Relaxed surfaces of RuTi2Pd2 (I4/mmm)

Miller indices refer to the conventional cell with roughly a = 3.1 Å, c = 15.4 Å. A slab's termination, or an adsorbate's site, needn't be the most stable one. Unless it was free, the lattice is the bulk crystal's, which may come from another functional.

A (001) slab (2 Pd, 1 Ru and 2 Ti atoms), relaxed in RPBE:
5
Lattice="3.1812 0 0 0 3.1812 0 0 0 20.5918" pbc="T T F"
Pd 0 0 7.254
Ti 1.591 1.591 8.769
Ru 0 0 10.296
Ti 1.591 1.591 11.822
Pd 0 0 13.337

A (001) slab with H added as an adsorbate (1 H, 8 Pd, 4 Ru and 8 Ti atoms), relaxed in RPBE with the first 12 atoms held:
21
Lattice="6.3623 0 0 0 6.3623 0 0 0 20.5918" pbc="T T F"
Pd 0 0 6.004
Pd 3.181 0 6.004
Pd 0 3.181 6.004
Pd 3.181 3.181 6.004
Ti 1.591 1.591 7.519
Ti 4.772 1.591 7.519
Ti 1.591 4.772 7.519
Ti 4.772 4.772 7.519
Ru 0 0 9.046
Ru 3.181 0 9.046
Ru 0 3.181 9.046
Ru 3.181 3.181 9.046
Ti 1.632 1.591 10.616
Ti 4.795 1.591 10.574
Ti 1.58 4.772 10.571
Ti 4.757 4.772 10.558
Pd 0.033 0.02 12.097
Pd 0.033 3.161 12.097
Pd 3.218 3.209 12.088
Pd 3.218 6.334 12.088
H 0.922 1.591 12.614

A (001) slab with H added as an adsorbate (1 H, 8 Pd, 4 Ru and 8 Ti atoms), relaxed in RPBE with the first 12 atoms held:
21
Lattice="6.3623 0 0 0 6.3623 0 0 0 20.5918" pbc="T T F"
Pd 0 0 6.004
Pd 3.181 0 6.004
Pd 0 3.181 6.004
Pd 3.181 3.181 6.004
Ti 1.591 1.591 7.519
Ti 4.772 1.591 7.519
Ti 1.591 4.772 7.519
Ti 4.772 4.772 7.519
Ru 0 0 9.046
Ru 3.181 0 9.046
Ru 0 3.181 9.046
Ru 3.181 3.181 9.046
Ti 1.616 1.616 10.598
Ti 4.782 1.585 10.564
Ti 1.585 4.782 10.564
Ti 4.761 4.761 10.584
Pd 0.04 0.04 12.079
Pd 3.161 0.017 12.081
Pd 0.017 3.161 12.081
Pd 3.208 3.208 12.091
H 1.313 1.313 12.587

A (001) slab with H added as an adsorbate (1 H, 8 Pd, 4 Ru and 8 Ti atoms), relaxed in RPBE with the first 12 atoms held:
21
Lattice="6.3623 0 0 0 6.3623 0 0 0 20.5918" pbc="T T F"
Pd 0 0 6.004
Pd 3.181 0 6.004
Pd 0 3.181 6.004
Pd 3.181 3.181 6.004
Ti 1.591 1.591 7.519
Ti 4.772 1.591 7.519
Ti 1.591 4.772 7.519
Ti 4.772 4.772 7.519
Ru 0 0 9.046
Ru 3.181 0 9.046
Ru 0 3.181 9.046
Ru 3.181 3.181 9.046
Ti 1.591 1.615 10.577
Ti 4.772 1.585 10.571
Ti 1.591 4.747 10.577
Ti 4.772 4.777 10.571
Pd 0.141 0 12.083
Pd 3.04 0 12.083
Pd 3.221 3.181 12.096
Pd 6.322 3.181 12.096
H 1.591 0 13.163

A (001) slab with H added as an adsorbate (1 H, 8 Pd, 4 Ru and 8 Ti atoms), relaxed in RPBE with the first 12 atoms held:
21
Lattice="6.3623 0 0 0 6.3623 0 0 0 20.5918" pbc="T T F"
Pd 0 0 6.004
Pd 3.181 0 6.004
Pd 0 3.181 6.004
Pd 3.181 3.181 6.004
Ti 1.591 1.591 7.519
Ti 4.772 1.591 7.519
Ti 1.591 4.772 7.519
Ti 4.772 4.772 7.519
Ru 0 0 9.046
Ru 3.181 0 9.046
Ru 0 3.181 9.046
Ru 3.181 3.181 9.046
Ti 1.591 1.591 10.589
Ti 4.772 1.591 10.557
Ti 1.591 4.772 10.557
Ti 4.772 4.772 10.612
Pd 0.024 0.024 12.079
Pd 3.157 0.024 12.079
Pd 0.024 3.157 12.079
Pd 3.157 3.157 12.079
H 1.591 1.591 12.565

A (001) slab with OH added as an adsorbate (1 H, 1 O, 8 Pd, 4 Ru and 8 Ti atoms), relaxed in RPBE with the first 12 atoms held:
22
Lattice="6.3623 0 0 0 6.3623 0 0 0 20.5918" pbc="T T F"
Pd 0 0 6.004
Pd 3.181 0 6.004
Pd 0 3.181 6.004
Pd 3.181 3.181 6.004
Ti 1.591 1.591 7.519
Ti 4.772 1.591 7.519
Ti 1.591 4.772 7.519
Ti 4.772 4.772 7.519
Ru 0 0 9.046
Ru 3.181 0 9.046
Ru 0 3.181 9.046
Ru 3.181 3.181 9.046
Ti 4.772 1.603 10.514
Ti 1.591 4.76 10.512
Ti 4.772 4.773 10.496
Ti 1.591 1.618 10.923
Pd 3.312 3.321 12.048
Pd 6.232 3.321 12.048
Pd 3.308 6.261 12.006
Pd 6.236 6.261 12.006
O 1.591 1.339 12.912
H 1.591 1.933 13.684

A (001) slab with OH added as an adsorbate (1 H, 1 O, 8 Pd, 4 Ru and 8 Ti atoms), relaxed in RPBE with the first 12 atoms held:
22
Lattice="6.3623 0 0 0 6.3623 0 0 0 20.5918" pbc="T T F"
Pd 0 0 6.004
Pd 3.181 0 6.004
Pd 0 3.181 6.004
Pd 3.181 3.181 6.004
Ti 1.591 1.591 7.519
Ti 4.772 1.591 7.519
Ti 1.591 4.772 7.519
Ti 4.772 4.772 7.519
Ru 0 0 9.046
Ru 3.181 0 9.046
Ru 0 3.181 9.046
Ru 3.181 3.181 9.046
Ti 1.591 1.645 10.525
Ti 1.591 4.717 10.531
Ti 4.772 1.582 10.585
Ti 4.772 4.78 10.583
Pd 0.111 6.359 12.011
Pd 3.07 6.359 12.011
Pd 3.218 3.188 12.099
Pd 6.325 3.188 12.099
O 1.591 0.113 13.671
H 1.591 5.64 14.17

A (001) slab (8 Pd, 4 Ru and 8 Ti atoms), relaxed in RPBE with the first 12 atoms held:
20
Lattice="6.3623 0 0 0 6.3623 0 0 0 20.5918" pbc="T T F"
Pd 0 0 6.004
Pd 3.181 0 6.004
Pd 0 3.181 6.004
Pd 3.181 3.181 6.004
Ti 1.591 1.591 7.519
Ti 4.772 1.591 7.519
Ti 1.591 4.772 7.519
Ti 4.772 4.772 7.519
Ru 0 0 9.046
Ru 3.181 0 9.046
Ru 0 3.181 9.046
Ru 3.181 3.181 9.046
Ti 1.591 1.59 10.574
Ti 4.772 1.59 10.574
Ti 1.591 4.772 10.574
Ti 4.772 4.772 10.573
Pd 0.001 0.001 12.088
Pd 3.18 0.001 12.088
Pd 0.001 3.179 12.087
Pd 3.18 3.179 12.087
